Relaxed point defects in Tb6PtBr10 (P-1)

Each is one defect in a periodic cell, named by the atoms that it adds and removes. Nearby atoms may have rearranged, and its site needn't be the most stable one. Unless it was free, the lattice is the bulk crystal's, which may come from another functional.

One Tb vacancy (Br30Pt3Tb17, charge -3), relaxed in r2SCAN+rVV10:
50
Lattice="-3.6473 5.365 8.3423 -6.0991 3.4021 -8.3534 -11.9479 -8.6684 0.0631" pbc="T T T"
Pt -6.111 3.388 -8.319
Br -13.216 -0.404 -6.842
Tb -15.947 -4.669 -6.691
Tb -7.142 2.163 -6.111
Br -13.314 -4.127 -5.257
Br -12.134 2.593 -4.453
Br -4.845 2.569 -4.49
Br -8.594 0.906 -3.963
Br -19.172 -1.069 -2.971
Br -11.943 -1.102 -3.002
Br -15.643 -3.111 -2.263
Br -8.447 -3.139 -2.283
Br -10.965 5.618 -2.323
Tb -13.377 1.274 -2.122
Tb -9.226 -0.471 -1.623
Tb -16.594 -0.584 -1.484
Br -7.363 3.943 -1.5
Br -12.019 -4.848 -1.441
Tb -6.145 -2.211 -0.883
Tb -13.373 -2.284 -0.775
Tb -8.738 6.361 -0.793
Br -18.067 1.938 -0.682
Br -10.861 1.943 -0.731
Br -3.569 1.876 -0.706
Pt -14.46 0.057 0.034
Pt -7.271 -0.025 0.108
Br -10.855 -1.798 0.711
Tb -8.187 2.389 0.725
Br -3.604 -1.886 0.774
Br -18.076 -1.784 0.803
Tb -15.503 2.433 0.831
Tb -13.078 -6.364 0.88
Tb -12.292 0.683 1.535
Tb -5.102 0.658 1.48
Br -9.726 4.896 1.523
Br -14.354 -3.745 1.574
Tb -8.331 -1.192 2.165
Tb -15.534 -1.145 2.174
Br -10.752 -5.471 2.325
Br -5.952 3.246 2.263
Br -13.274 3.187 2.369
Br -9.778 1.214 3.021
Br -2.527 1.154 3.08
Br -13.246 -0.764 3.913
Br -16.782 -2.482 4.532
Br -9.64 -2.484 4.562
Br -8.205 4.05 5.311
Tb -14.534 -2.119 6.306
Tb -5.85 4.758 6.847
Br -8.451 0.464 6.878

One Tb vacancy (Br30Pt3Tb17, charge -2, atomic moments summing to 0.6 μB), loosely relaxed in r2SCAN+rVV10:
50
Lattice="-3.6473 5.365 8.3423 -6.0991 3.4021 -8.3534 -11.9479 -8.6684 0.0631" pbc="T T T"
Pt -6.104 3.384 -8.318
Tb -15.938 -4.671 -6.686
Tb -7.127 2.172 -6.107
Br -13.311 -4.13 -5.255
Br -12.152 2.628 -4.464
Br -4.842 2.568 -4.485
Br -8.591 0.913 -3.937
Br -19.167 -1.074 -2.967
Br -11.948 -1.11 -2.997
Br -15.651 -3.11 -2.265
Br -8.423 -3.118 -2.321
Br -10.973 5.619 -2.315
Tb -13.382 1.269 -2.111
Tb -9.257 -0.483 -1.661
Tb -16.595 -0.581 -1.488
Br -7.377 3.907 -1.483
Br -12.031 -4.853 -1.45
Tb -6.129 -2.247 -0.889
Tb -13.393 -2.302 -0.774
Tb -8.73 6.365 -0.798
Br -18.062 1.935 -0.68
Br -10.857 1.933 -0.733
Br -3.596 1.861 -0.672
Pt -14.455 0.052 0.037
Pt -7.276 -0.018 0.105
Br -10.824 -1.795 0.687
Tb -8.221 2.428 0.74
Br -3.617 -1.872 0.778
Br -18.075 -1.787 0.797
Tb -15.506 2.417 0.842
Tb -13.051 -6.355 0.878
Br -7.143 -3.792 1.473
Tb -12.301 0.679 1.547
Tb -5.08 0.671 1.515
Br -9.734 4.898 1.525
Br -14.338 -3.746 1.583
Tb -8.313 -1.183 2.135
Tb -15.537 -1.154 2.178
Br -10.748 -5.479 2.334
Br -5.972 3.239 2.262
Br -13.269 3.191 2.359
Br -9.746 1.205 3.009
Br -2.524 1.158 3.082
Br -13.243 -0.769 3.913
Br -16.781 -2.488 4.536
Br -9.604 -2.503 4.534
Br -8.25 4.11 5.344
Tb -14.526 -2.119 6.305
Tb -5.834 4.758 6.847
Br -8.466 0.459 6.881

One Pt vacancy (Br30Pt2Tb18, charge +2, atomic moments summing to 1.3 μB), loosely relaxed in r2SCAN+rVV10:
50
Lattice="-3.6473 5.365 8.3423 -6.0991 3.4021 -8.3534 -11.9479 -8.6684 0.0631" pbc="T T T"
Tb -15.913 -4.729 -6.82
Tb -7.168 2.257 -6.275
Br -13.424 -4.249 -5.308
Br -12.177 2.65 -4.493
Br -4.924 2.662 -4.515
Br -8.372 0.894 -3.866
Br -11.924 -1.096 -3.012
Br -19.248 -1.106 -2.949
Br -15.673 -3.134 -2.323
Br -8.406 -3.097 -2.346
Tb -13.386 1.274 -2.088
Tb -6.115 1.346 -2.137
Tb -9.353 -0.585 -1.559
Tb -16.613 -0.62 -1.522
Br -11.941 -4.922 -1.437
Br -7.409 3.922 -1.443
Tb -6.163 -2.308 -0.878
Tb -13.427 -2.352 -0.825
Br -18.084 1.919 -0.709
Br -10.812 1.909 -0.705
Br -3.572 1.954 -0.719
Tb -8.766 6.541 -0.725
Pt -14.481 0.021 0.033
Pt -7.218 0.077 0.002
Br -10.844 -1.84 0.715
Tb -12.966 -6.458 0.808
Br -18.152 -1.852 0.778
Br -3.64 -1.801 0.783
Tb -15.534 2.398 0.885
Tb -8.285 2.452 0.888
Br -14.285 -3.855 1.516
Br -7.12 -3.735 1.467
Br -9.719 5.003 1.524
Tb -12.339 0.651 1.581
Tb -5.094 0.738 1.576
Tb -15.551 -1.259 2.15
Tb -8.351 -1.186 2.141
Br -10.706 -5.61 2.233
Br -13.276 3.179 2.353
Br -6.04 3.244 2.358
Br -2.488 1.191 3.017
Br -9.763 1.187 3.061
Br -13.293 -0.835 3.928
Br -9.557 -2.545 4.508
Br -16.752 -2.55 4.588
Br -8.251 4.343 5.367
Br -4.801 2.368 6.019
Tb -14.509 -2.135 6.281
Br -8.456 0.473 6.905
Tb -5.745 4.821 6.938

One Pt vacancy (Br30Pt2Tb18, charge -2, atomic moments summing to 2.9 μB), loosely relaxed in r2SCAN+rVV10:
50
Lattice="-3.6473 5.365 8.3423 -6.0991 3.4021 -8.3534 -11.9479 -8.6684 0.0631" pbc="T T T"
Tb -16.012 -4.753 -6.974
Br -13.208 -0.353 -6.811
Tb -7.066 2.313 -6.385
Br -13.454 -4.19 -5.296
Br -4.837 2.542 -4.542
Br -12.15 2.623 -4.439
Br -8.382 0.904 -3.921
Br -19.2 -1.106 -3.09
Br -11.952 -1.118 -2.998
Br -15.756 -3.086 -2.259
Br -8.404 -3.091 -2.302
Br -10.911 5.681 -2.295
Tb -6.12 1.321 -2.158
Tb -13.435 1.228 -2.079
Tb -9.334 -0.527 -1.569
Br -7.363 3.913 -1.511
Br -11.99 -4.884 -1.445
Tb -16.755 -0.549 -1.442
Tb -13.484 -2.354 -0.777
Tb -6.134 -2.289 -0.809
Tb -8.679 6.606 -0.786
Br -10.874 1.914 -0.701
Br -3.568 1.924 -0.719
Pt -7.211 0.067 -0.018
Pt -14.521 0.021 0.052
Br -10.852 -1.811 0.73
Tb -12.908 -6.491 0.842
Br -18.094 -1.94 0.841
Br -3.616 -1.844 0.773
Tb -8.252 2.441 0.803
Tb -15.593 2.37 0.878
Tb -5.069 0.667 1.542
Br -9.637 4.984 1.483
Br -14.285 -3.804 1.573
Tb -12.391 0.624 1.6
Tb -8.309 -1.145 2.123
Tb -15.6 -1.21 2.198
Br -10.671 -5.542 2.257
Br -13.29 3.201 2.325
Br -6.009 3.211 2.319
Br -9.764 1.218 3.039
Br -2.53 1.156 3.019
Br -13.313 -0.797 3.958
Br -9.591 -2.532 4.504
Br -16.775 -2.518 4.582
Br -8.25 4.293 5.39
Tb -14.529 -2.229 6.448
Br -8.465 0.463 6.888
Tb -5.649 4.812 6.95
Br -11.948 -1.324 7.603

One Pt vacancy (Br30Pt2Tb18, charge -4, atomic moments summing to 3 μB), loosely relaxed in r2SCAN+rVV10:
50
Lattice="-3.6473 5.365 8.3423 -6.0991 3.4021 -8.3534 -11.9479 -8.6684 0.0631" pbc="T T T"
Br -9.68 1.27 -7.553
Tb -15.971 -4.779 -7.028
Tb -7.136 2.324 -6.458
Br -13.505 -4.181 -5.26
Br -8.523 4.566 -5.169
Br -4.921 2.628 -4.564
Br -12.073 2.609 -4.441
Br -8.326 0.855 -3.918
Br -11.965 -1.143 -2.946
Br -15.896 -2.984 -2.293
Br -8.333 -3.048 -2.33
Br -10.934 5.725 -2.264
Tb -6.026 1.31 -2.161
Tb -13.505 1.202 -2.092
Tb -9.268 -0.506 -1.53
Br -14.555 3.844 -1.467
Br -7.36 3.905 -1.516
Br -12.033 -4.853 -1.402
Tb -16.999 -0.484 -1.303
Br -3.54 2.156 -0.899
Tb -13.63 -2.351 -0.809
Tb -6.026 -2.257 -0.829
Tb -8.695 6.662 -0.769
Br -10.878 1.872 -0.69
Pt -7.12 0.07 -0.018
Pt -14.574 0.027 0.061
Br -10.814 -1.775 0.733
Tb -12.998 -6.565 0.81
Br -18.15 -2.055 0.938
Tb -15.663 2.357 0.87
Tb -8.06 2.448 0.852
Tb -4.69 0.579 1.339
Br -9.658 4.95 1.444
Br -7.138 -3.747 1.507
Br -14.332 -3.808 1.559
Tb -12.423 0.603 1.571
Tb -8.185 -1.105 2.135
Tb -15.664 -1.215 2.205
Br -10.76 -5.628 2.306
Br -5.792 3.079 2.334
Br -13.357 3.145 2.372
Br -9.727 1.24 2.988
Br -13.365 -0.759 3.961
Br -9.618 -2.512 4.484
Br -16.772 -2.532 4.607
Br -13.17 -4.471 5.209
Br -8.187 4.277 5.296
Tb -14.557 -2.228 6.501
Tb -5.726 4.876 7.071
Br -12.01 -1.178 7.596

One Pt vacancy (Br30Pt2Tb18, charge +3, atomic moments summing to 0.6 μB), loosely relaxed in r2SCAN+rVV10:
50
Lattice="-3.6473 5.365 8.3423 -6.0991 3.4021 -8.3534 -11.9479 -8.6684 0.0631" pbc="T T T"
Tb -15.897 -4.847 -6.859
Br -13.254 -0.395 -6.856
Br -16.885 -2.385 -6.121
Tb -7.25 2.149 -6.088
Br -13.356 -4.282 -5.363
Br -4.952 2.627 -4.463
Br -12.163 2.676 -4.452
Br -8.44 0.867 -3.788
Br -19.264 -1.091 -2.969
Br -11.971 -1.095 -2.984
Br -15.636 -3.116 -2.357
Br -8.362 -3.066 -2.335
Tb -13.391 1.299 -2.082
Tb -6.168 1.398 -2.048
Tb -16.639 -0.631 -1.575
Br -11.93 -4.921 -1.463
Tb -9.404 -0.605 -1.516
Br -7.464 3.988 -1.456
Tb -13.401 -2.411 -0.815
Tb -6.135 -2.327 -0.801
Br -18.072 1.906 -0.734
Br -10.85 1.935 -0.711
Br -3.64 2.019 -0.698
Tb -8.732 6.698 -0.636
Pt -14.467 0.014 0.002
Pt -7.224 0.082 0.039
Tb -12.958 -6.6 0.678
Br -18.053 -1.924 0.74
Br -10.84 -1.839 0.75
Br -3.62 -1.809 0.777
Tb -15.558 2.423 0.847
Tb -8.29 2.507 0.854
Br -14.226 -3.89 1.497
Br -9.762 5.015 1.503
Tb -12.289 0.701 1.555
Tb -5.052 0.726 1.619
Tb -15.525 -1.299 2.089
Tb -8.3 -1.204 2.124
Br -13.327 3.164 2.375
Br -6.058 3.211 2.399
Br -9.719 1.191 3.022
Br -2.428 1.188 3.01
Br -13.253 -0.768 3.828
Br -9.53 -2.579 4.494
Br -16.738 -2.528 4.506
Br -8.338 4.379 5.408
Tb -14.438 -2.052 6.127
Br -4.807 2.481 6.164
Br -8.44 0.491 6.901
Tb -5.793 4.943 6.9

One Pt vacancy (Br30Pt2Tb18, charge +1, atomic moments summing to 0.7 μB), relaxed in r2SCAN+rVV10:
50
Lattice="-3.6473 5.365 8.3423 -6.0991 3.4021 -8.3534 -11.9479 -8.6684 0.0631" pbc="T T T"
Tb -15.932 -4.643 -6.828
Tb -7.183 2.255 -6.288
Br -13.438 -4.22 -5.304
Br -4.9 2.569 -4.588
Br -12.128 2.623 -4.458
Br -8.359 0.933 -3.911
Br -19.225 -1.075 -2.989
Br -11.936 -1.092 -3.003
Br -15.681 -3.136 -2.292
Br -8.393 -3.075 -2.332
Tb -13.397 1.267 -2.077
Tb -6.092 1.323 -2.118
Tb -9.342 -0.544 -1.566
Tb -16.612 -0.594 -1.542
Br -7.393 3.911 -1.499
Br -11.976 -4.898 -1.446
Br -14.546 3.872 -1.44
Tb -8.739 6.455 -0.862
Tb -13.419 -2.343 -0.802
Tb -6.144 -2.3 -0.845
Br -18.117 1.914 -0.734
Br -10.855 1.916 -0.673
Br -3.543 1.931 -0.705
Pt -14.499 0.012 0.042
Pt -7.197 0.077 -0.007
Br -10.836 -1.816 0.727
Tb -12.941 -6.411 0.829
Br -18.181 -1.794 0.751
Br -3.583 -1.84 0.769
Tb -15.544 2.383 0.881
Tb -8.284 2.422 0.851
Br -14.31 -3.843 1.532
Br -7.136 -3.777 1.477
Br -9.65 5.029 1.481
Tb -12.371 0.632 1.614
Tb -5.076 0.697 1.582
Tb -8.291 -1.173 2.12
Tb -15.58 -1.237 2.163
Br -10.733 -5.564 2.343
Br -6.026 3.232 2.323
Br -13.292 3.18 2.367
Br -9.763 1.179 3.048
Br -2.453 1.194 3.042
Br -13.357 -0.82 3.969
Br -9.553 -2.529 4.49
Br -16.832 -2.506 4.585
Br -8.203 4.321 5.392
Br -4.87 2.279 6.041
Tb -14.598 -2.183 6.341
Tb -5.683 4.815 6.942

One Pt vacancy (Br30Pt2Tb18, charge -1, atomic moments summing to 3.6 μB), loosely relaxed in r2SCAN+rVV10:
50
Lattice="-3.6473 5.365 8.3423 -6.0991 3.4021 -8.3534 -11.9479 -8.6684 0.0631" pbc="T T T"
Tb -16.024 -4.735 -6.933
Tb -7.116 2.312 -6.403
Br -16.861 -2.218 -5.997
Br -13.456 -4.244 -5.34
Br -4.911 2.647 -4.542
Br -12.133 2.642 -4.449
Br -8.353 0.912 -3.934
Br -19.203 -1.067 -2.984
Br -11.935 -1.103 -2.987
Br -15.672 -3.122 -2.293
Br -8.38 -3.08 -2.32
Br -10.96 5.701 -2.273
Tb -13.412 1.253 -2.072
Tb -6.109 1.328 -2.144
Tb -9.304 -0.523 -1.577
Br -12.017 -4.888 -1.451
Tb -16.621 -0.593 -1.509
Br -7.386 3.929 -1.503
Tb -13.436 -2.346 -0.772
Tb -6.113 -2.256 -0.833
Tb -8.752 6.567 -0.769
Br -18.076 1.941 -0.743
Br -10.862 1.907 -0.685
Br -3.585 1.984 -0.744
Pt -7.188 0.09 -0.002
Pt -14.495 0.012 0.056
Br -10.827 -1.808 0.721
Tb -12.955 -6.509 0.798
Br -18.116 -1.855 0.757
Br -3.619 -1.881 0.782
Tb -8.256 2.442 0.822
Tb -15.565 2.365 0.87
Br -14.315 -3.852 1.539
Br -7.129 -3.771 1.486
Tb -5.021 0.685 1.538
Br -9.715 4.978 1.474
Tb -12.373 0.625 1.613
Tb -8.276 -1.156 2.113
Tb -15.568 -1.254 2.181
Br -6.007 3.207 2.333
Br -13.31 3.17 2.37
Br -9.759 1.194 3.035
Br -2.468 1.187 3.071
Br -13.337 -0.801 3.972
Br -9.553 -2.542 4.483
Br -16.805 -2.507 4.595
Br -8.216 4.325 5.366
Tb -14.589 -2.191 6.424
Br -8.473 0.462 6.901
Tb -5.677 4.85 6.999

One Pt vacancy (Br30Pt2Tb18, charge -3, atomic moments summing to 3.6 μB), loosely relaxed in r2SCAN+rVV10:
50
Lattice="-3.6473 5.365 8.3423 -6.0991 3.4021 -8.3534 -11.9479 -8.6684 0.0631" pbc="T T T"
Br -9.747 1.333 -7.558
Tb -16 -4.77 -7.017
Tb -7.169 2.332 -6.453
Br -13.487 -4.206 -5.318
Br -8.562 4.583 -5.158
Br -4.935 2.631 -4.562
Br -12.079 2.641 -4.454
Br -8.363 0.879 -3.914
Br -11.953 -1.123 -2.973
Br -8.369 -3.061 -2.316
Br -15.801 -3.022 -2.302
Tb -6.081 1.322 -2.167
Br -10.937 5.719 -2.248
Tb -13.459 1.226 -2.09
Tb -9.301 -0.513 -1.545
Br -7.361 3.916 -1.496
Br -12.041 -4.869 -1.411
Tb -16.874 -0.524 -1.38
Br -3.605 2.111 -0.872
Tb -13.542 -2.342 -0.792
Tb -6.075 -2.265 -0.832
Tb -8.68 6.662 -0.769
Br -10.861 1.894 -0.682
Pt -7.154 0.07 -0.016
Pt -14.533 0.026 0.057
Br -10.823 -1.797 0.731
Tb -13.028 -6.565 0.813
Tb -8.135 2.441 0.842
Br -18.089 -1.997 0.899
Tb -15.613 2.363 0.869
Tb -4.796 0.617 1.41
Br -14.332 -3.816 1.543
Br -7.135 -3.758 1.503
Br -9.652 4.967 1.457
Tb -12.388 0.609 1.591
Tb -8.216 -1.13 2.136
Tb -15.612 -1.223 2.207
Br -10.771 -5.622 2.296
Br -5.872 3.119 2.34
Br -13.323 3.156 2.358
Br -9.73 1.215 3.016
Br -13.333 -0.782 3.959
Br -9.597 -2.552 4.495
Br -16.768 -2.529 4.602
Br -13.134 -4.484 5.209
Br -8.211 4.305 5.348
Tb -14.538 -2.233 6.497
Br -8.462 0.448 6.884
Tb -5.71 4.87 7.059
Br -11.949 -1.258 7.6

One Pt vacancy (Br30Pt2Tb18, charge -5, atomic moments summing to 2.3 μB), loosely relaxed in r2SCAN+rVV10:
50
Lattice="-3.6473 5.365 8.3423 -6.0991 3.4021 -8.3534 -11.9479 -8.6684 0.0631" pbc="T T T"
Br -9.643 1.186 -7.472
Tb -15.843 -4.782 -7.027
Tb -7.112 2.336 -6.455
Br -16.818 -2.234 -6.053
Br -8.524 4.564 -5.16
Br -13.471 -4.143 -5.126
Br -4.896 2.623 -4.563
Br -12.074 2.594 -4.433
Br -8.29 0.855 -3.902
Br -11.966 -1.148 -2.95
Br -8.29 -3.015 -2.338
Br -15.952 -2.947 -2.295
Tb -13.513 1.201 -2.094
Tb -5.966 1.274 -2.135
Tb -9.253 -0.502 -1.52
Br -7.371 3.886 -1.518
Br -12.013 -4.837 -1.386
Tb -17.079 -0.447 -1.213
Br -3.494 2.256 -0.928
Tb -13.671 -2.35 -0.836
Tb -5.941 -2.208 -0.831
Tb -8.722 6.675 -0.778
Br -10.884 1.872 -0.693
Pt -14.567 0.019 0.045
Pt -7.124 0.078 -0.003
Br -10.807 -1.775 0.735
Tb -12.969 -6.579 0.82
Tb -15.75 2.305 0.872
Tb -8.02 2.446 0.878
Br -18.198 -2.159 0.97
Tb -4.612 0.544 1.255
Br -9.678 4.934 1.427
Br -7.095 -3.731 1.506
Br -14.321 -3.789 1.56
Tb -12.438 0.598 1.561
Tb -8.178 -1.105 2.136
Tb -15.726 -1.177 2.177
Br -5.739 3.044 2.337
Br -13.402 3.112 2.379
Br -9.726 1.244 2.991
Br -13.401 -0.759 3.943
Br -9.618 -2.497 4.475
Br -16.796 -2.525 4.606
Br -13.167 -4.467 5.202
Br -8.22 4.24 5.168
Br -4.874 2.331 6.095
Tb -14.579 -2.24 6.497
Br -8.498 0.426 6.889
Tb -5.848 4.878 7.069
Br -12.049 -1.09 7.513

One Br vacancy (Br29Pt3Tb18, charge -1, atomic moments summing to 1.2 μB), relaxed in r2SCAN+rVV10:
50
Lattice="-3.6473 5.365 8.3423 -6.0991 3.4021 -8.3534 -11.9479 -8.6684 0.0631" pbc="T T T"
Br -13.246 -0.408 -6.826
Tb -15.914 -4.667 -6.731
Tb -7.235 2.167 -6.227
Br -13.282 -4.179 -5.279
Br -4.944 2.562 -4.467
Br -8.531 0.879 -3.862
Br -11.976 -1.043 -3.178
Br -19.109 -1.086 -2.949
Br -8.598 -3.059 -2.353
Br -10.93 5.626 -2.353
Br -15.546 -3.08 -2.323
Tb -6.279 1.212 -2.125
Tb -13.335 1.305 -2.131
Br -11.981 -4.872 -1.453
Tb -16.501 -0.584 -1.461
Tb -9.628 -0.564 -1.351
Br -7.28 3.866 -1.428
Tb -6.357 -2.373 -0.856
Tb -13.239 -2.263 -0.811
Br -10.86 2.151 -0.815
Tb -8.693 6.398 -0.816
Br -3.65 1.857 -0.743
Br -18.005 1.908 -0.647
Pt -7.313 0.001 -0.001
Pt -14.349 0.057 0.041
Pt -9.743 8.756 -0.007
Br -3.683 -1.853 0.701
Br -18.035 -1.787 0.809
Tb -13.009 -6.329 0.863
Tb -8.385 2.335 0.872
Tb -15.369 2.418 0.912
Br -14.294 -3.752 1.508
Tb -5.197 0.614 1.534
Tb -12.093 0.661 1.514
Br -9.63 4.957 1.534
Tb -8.534 -1.163 2.077
Tb -15.413 -1.15 2.18
Br -13.082 3.241 2.283
Br -6.074 3.173 2.313
Br -10.748 -5.518 2.355
Br -2.575 1.16 3.006
Br -9.722 1.291 3.252
Br -13.14 -0.8 3.904
Br -6.144 -0.76 3.862
Br -16.739 -2.491 4.519
Br -9.586 -2.509 4.544
Br -8.392 4.245 5.352
Tb -14.461 -2.106 6.288
Tb -5.781 4.743 6.799
Br -8.483 0.488 6.886

One Br vacancy (Br29Pt3Tb18, charge -3), relaxed in r2SCAN+rVV10:
50
Lattice="-3.6473 5.365 8.3423 -6.0991 3.4021 -8.3534 -11.9479 -8.6684 0.0631" pbc="T T T"
Br -13.201 -0.347 -6.741
Tb -7.043 2.206 -6.154
Br -13.45 -4.039 -5.106
Br -4.782 2.491 -4.464
Br -12.156 2.649 -4.451
Br -8.459 0.844 -3.86
Br -11.958 -1.08 -3.006
Br -8.41 -3.067 -2.334
Br -15.863 -3.027 -2.315
Br -10.797 5.668 -2.32
Tb -6.141 1.238 -2.138
Tb -13.507 1.265 -2.133
Br -7.393 3.813 -1.585
Tb -9.397 -0.575 -1.497
Br -11.987 -4.817 -1.427
Br -14.495 3.922 -1.417
Tb -16.913 -0.461 -1.239
Tb -13.602 -2.32 -0.868
Tb -6.177 -2.335 -0.762
Tb -8.443 6.57 -0.826
Br -10.869 1.919 -0.736
Br -3.618 1.908 -0.721
Pt -7.244 0.034 0.01
Pt -14.424 0.056 -0.001
Pt -11.966 -8.616 0.133
Br -3.582 -1.834 0.749
Tb -13.022 -6.303 0.799
Br -10.888 -1.82 0.754
Tb -8.297 2.409 0.799
Br -18.036 -2.284 0.915
Tb -15.659 2.295 0.872
Tb -19.165 0.409 1.256
Br -9.697 4.94 1.432
Tb -5.105 0.628 1.542
Br -14.318 -3.728 1.566
Tb -12.392 0.692 1.583
Tb -15.697 -1.065 2.095
Tb -8.366 -1.161 2.158
Br -13.335 3.237 2.332
Br -6.072 3.107 2.408
Br -2.537 1.158 3.009
Br -9.759 1.247 3.06
Br -13.313 -0.73 3.911
Br -9.642 -2.552 4.461
Br -16.664 -2.482 4.569
Br -13.008 -4.535 5.1
Br -8.332 4.211 5.351
Tb -14.265 -2.175 6.356
Tb -5.682 4.757 6.799
Br -11.917 -1.067 7.568

One Br vacancy (Br29Pt3Tb18, charge -2, atomic moments summing to 0.6 μB), relaxed in r2SCAN+rVV10:
50
Lattice="-3.6473 5.365 8.3423 -6.0991 3.4021 -8.3534 -11.9479 -8.6684 0.0631" pbc="T T T"
Pt -18.04 -5.218 -8.232
Br -13.201 -0.34 -6.739
Tb -7.05 2.211 -6.164
Br -13.435 -4.064 -5.165
Br -4.783 2.493 -4.482
Br -12.172 2.646 -4.439
Br -8.446 0.85 -3.867
Br -11.973 -1.085 -2.996
Br -8.408 -3.079 -2.328
Br -15.864 -3.022 -2.297
Br -10.808 5.667 -2.34
Tb -6.139 1.235 -2.134
Tb -13.515 1.257 -2.117
Br -7.388 3.815 -1.579
Tb -9.384 -0.579 -1.516
Br -11.997 -4.816 -1.408
Br -14.477 3.93 -1.411
Tb -16.929 -0.473 -1.28
Tb -13.599 -2.303 -0.854
Tb -8.469 6.55 -0.852
Tb -6.176 -2.322 -0.769
Br -10.88 1.903 -0.735
Br -3.612 1.9 -0.714
Pt -7.25 0.038 0.018
Pt -14.486 0.065 0.027
Br -10.892 -1.812 0.741
Tb -13.033 -6.321 0.81
Br -3.584 -1.832 0.756
Tb -8.302 2.41 0.801
Br -18.014 -2.286 0.916
Tb -15.596 2.37 0.889
Tb -19.161 0.408 1.228
Br -9.698 4.949 1.411
Br -14.318 -3.737 1.567
Tb -5.111 0.629 1.552
Tb -12.392 0.682 1.568
Tb -8.366 -1.165 2.158
Tb -15.651 -1.104 2.152
Br -13.291 3.236 2.345
Br -6.077 3.115 2.396
Br -9.771 1.235 3.047
Br -2.537 1.151 3.012
Br -13.287 -0.736 3.911
Br -9.66 -2.531 4.485
Br -16.688 -2.473 4.584
Br -13.03 -4.529 5.089
Br -8.322 4.215 5.353
Tb -14.29 -2.156 6.342
Tb -5.689 4.746 6.808
Br -11.901 -1.062 7.582

One interstitial Tb atom (Br30Pt3Tb19, charge +3), relaxed in r2SCAN+rVV10:
52
Lattice="-3.6473 5.365 8.3423 -6.0991 3.4021 -8.3534 -11.9479 -8.6684 0.0631" pbc="T T T"
Tb -15.85 -4.66 -6.896
Tb -7.226 2.103 -6.313
Br -13.372 -4.158 -5.304
Br -12.1 2.55 -4.528
Br -4.808 2.55 -4.505
Br -8.461 0.92 -3.892
Tb -18.025 -3.595 -3.828
Br -11.968 -1.082 -3.056
Br -8.486 -3.161 -2.35
Br -10.894 5.575 -2.391
Br -15.723 -3.135 -2.301
Tb -6.139 1.116 -2.2
Tb -13.361 1.315 -2.137
Br -12.119 -4.841 -1.559
Tb -9.395 -0.624 -1.598
Br -7.253 3.852 -1.587
Tb -16.615 -0.457 -1.517
Tb -6.232 -2.395 -0.872
Tb -13.337 -2.239 -0.78
Br -3.62 1.845 -0.793
Tb -8.725 6.365 -0.818
Br -10.812 1.92 -0.72
Pt -7.232 -0.004 -0.034
Pt -14.464 0.072 0.009
Tb -13.061 -6.312 0.721
Br -10.859 -1.854 0.723
Br -3.643 -1.867 0.696
Br -18.096 -1.803 0.705
Tb -8.322 2.303 0.872
Tb -15.465 2.439 0.866
Br -14.386 -3.783 1.471
Br -7.218 -3.844 1.461
Tb -5.112 0.63 1.524
Br -9.542 4.946 1.55
Tb -12.313 0.693 1.575
Tb -15.555 -1.174 2.146
Tb -8.306 -1.237 2.119
Br -6.003 3.197 2.194
Br -13.222 3.223 2.346
Br -10.776 -5.484 2.408
Br -9.751 1.119 3.061
Br -2.486 1.179 3.093
Br -13.247 -0.843 3.86
Br -16.806 -2.512 4.494
Br -9.568 -2.511 4.489
Br -13.098 -4.495 5.26
Br -8.34 4.154 5.258
Tb -14.544 -2.018 6.223
Tb -5.808 4.675 6.722
Br -8.398 0.494 6.877
Br -11.979 -1.389 7.599
Pt -3.656 5.351 8.286

One interstitial Tb atom (Br30Pt3Tb19, charge +1, atomic moments summing to 1.4 μB), relaxed in r2SCAN+rVV10:
52
Lattice="-3.6473 5.365 8.3423 -6.0991 3.4021 -8.3534 -11.9479 -8.6684 0.0631" pbc="T T T"
Tb -15.909 -4.646 -6.762
Tb -7.144 2.245 -6.154
Br -13.348 -4.143 -5.282
Br -4.595 2.297 -4.505
Br -12.124 2.586 -4.517
Tb -17.972 -3.809 -4.056
Br -8.466 0.844 -3.908
Br -19.169 -1.181 -3.055
Br -11.962 -1.088 -3.055
Br -8.458 -3.159 -2.34
Br -15.719 -3.116 -2.348
Br -10.909 5.576 -2.342
Tb -6.155 1.155 -2.209
Tb -13.382 1.3 -2.137
Br -12.035 -4.83 -1.562
Tb -9.378 -0.615 -1.574
Br -7.275 3.855 -1.627
Tb -16.636 -0.481 -1.492
Tb -6.209 -2.362 -0.843
Tb -13.375 -2.266 -0.805
Br -3.628 1.863 -0.805
Tb -8.724 6.393 -0.764
Br -10.832 1.915 -0.747
Pt -7.244 0.011 -0.026
Pt -14.471 0.065 0.001
Tb -13.051 -6.291 0.709
Br -3.635 -1.855 0.743
Br -18.079 -1.824 0.728
Br -10.878 -1.838 0.721
Tb -8.31 2.351 0.831
Tb -15.496 2.432 0.85
Br -14.416 -3.766 1.45
Br -7.204 -3.83 1.488
Tb -5.107 0.63 1.494
Tb -12.336 0.693 1.55
Br -9.646 4.917 1.516
Tb -15.56 -1.158 2.143
Tb -8.324 -1.213 2.116
Br -6.018 3.198 2.21
Br -10.819 -5.375 2.329
Br -13.251 3.223 2.34
Br -9.766 1.157 3.034
Br -2.594 1.333 3.011
Br -13.238 -0.84 3.849
Br -16.752 -2.571 4.49
Br -9.585 -2.504 4.498
Br -8.342 4.148 5.284
Tb -14.51 -2.074 6.235
Tb -5.797 4.69 6.786
Br -8.415 0.495 6.874
Br -11.972 -1.395 7.612
Pt -15.603 -3.296 8.36
